Relaxed structures: P63mc MoN(10-11) on Im-3m W(110)

1 cell of MoN(10-11) on 6 of W(110), with [1-210] along [1-1-1]; the film is strained by +3.0% and −4.6% in the plane and +1.1% along its normal. The learned potential PET-MAD placed the film on the substrate, for up to three pairs of terminations. DFT then relaxed up to 6 Å on each side of the interface, with the rest of the substrate held and the rest of the film rigid, and the same atoms of each slab alone.

The strained slab of P63mc MoN(10-11) alone (32 Mo and 32 N atoms), relaxed in r2SCAN+rVV10:
64
Lattice="5.4713 0 0 -2.7356 7.7376 0 0 0 26.88" pbc="T T F"
N -0.41 7.309 6.603
N 2.328 7.38 6.602
Mo 0.975 1.111 7.017
Mo 3.683 1.106 7.028
N 2.317 2.932 7.03
Mo 2.313 4.986 7.017
Mo -0.421 5.174 6.984
N -0.419 2.92 7.093
N -1.791 5.618 8.501
N 0.952 5.631 8.498
Mo 0.938 3.473 8.597
Mo 3.696 3.472 8.599
Mo -0.452 7.372 8.689
Mo 2.33 7.355 8.666
N 3.67 1.247 9.081
N 0.941 1.272 9.08
N -0.426 3.796 10.281
N 2.311 3.763 10.286
Mo -0.433 1.573 10.725
Mo 2.308 1.593 10.735
Mo -1.825 5.427 10.7
Mo 0.98 5.424 10.699
N -0.429 7.125 10.851
N 2.309 7.147 10.869
N 0.936 2.197 12.279
N 3.681 2.198 12.278
Mo 0.954 0.022 12.391
Mo 3.66 0.021 12.39
Mo -0.428 3.898 12.402
Mo 2.309 3.919 12.421
N -1.791 5.561 12.842
N 0.936 5.559 12.841
N 2.309 0.364 14.044
N 5.044 0.356 14.036
Mo 0.919 2.018 14.47
Mo 3.694 2.018 14.471
Mo -0.426 5.895 14.482
Mo 2.308 5.917 14.499
N -0.428 3.733 14.601
N 2.307 3.723 14.592
N -1.794 6.54 16.012
N 0.939 6.542 16.013
Mo 0.952 4.341 16.134
Mo 3.664 4.341 16.133
Mo 2.304 0.535 16.165
Mo 5.047 0.533 16.172
N 0.94 2.175 16.618
N 3.676 2.174 16.616
N -0.428 4.644 17.824
N 2.311 4.651 17.831
Mo -1.787 6.292 18.177
Mo 0.933 6.29 18.177
Mo -0.432 2.453 18.334
Mo 2.315 2.453 18.332
N 2.308 0.289 18.357
N 5.043 0.286 18.357
N 0.944 3.039 19.809
N 3.677 3.042 19.819
Mo 0.94 0.839 19.855
Mo 3.678 0.833 19.859
Mo -0.433 4.863 19.869
Mo 2.311 4.864 19.869
N -1.796 6.364 20.27
N 0.941 6.358 20.271
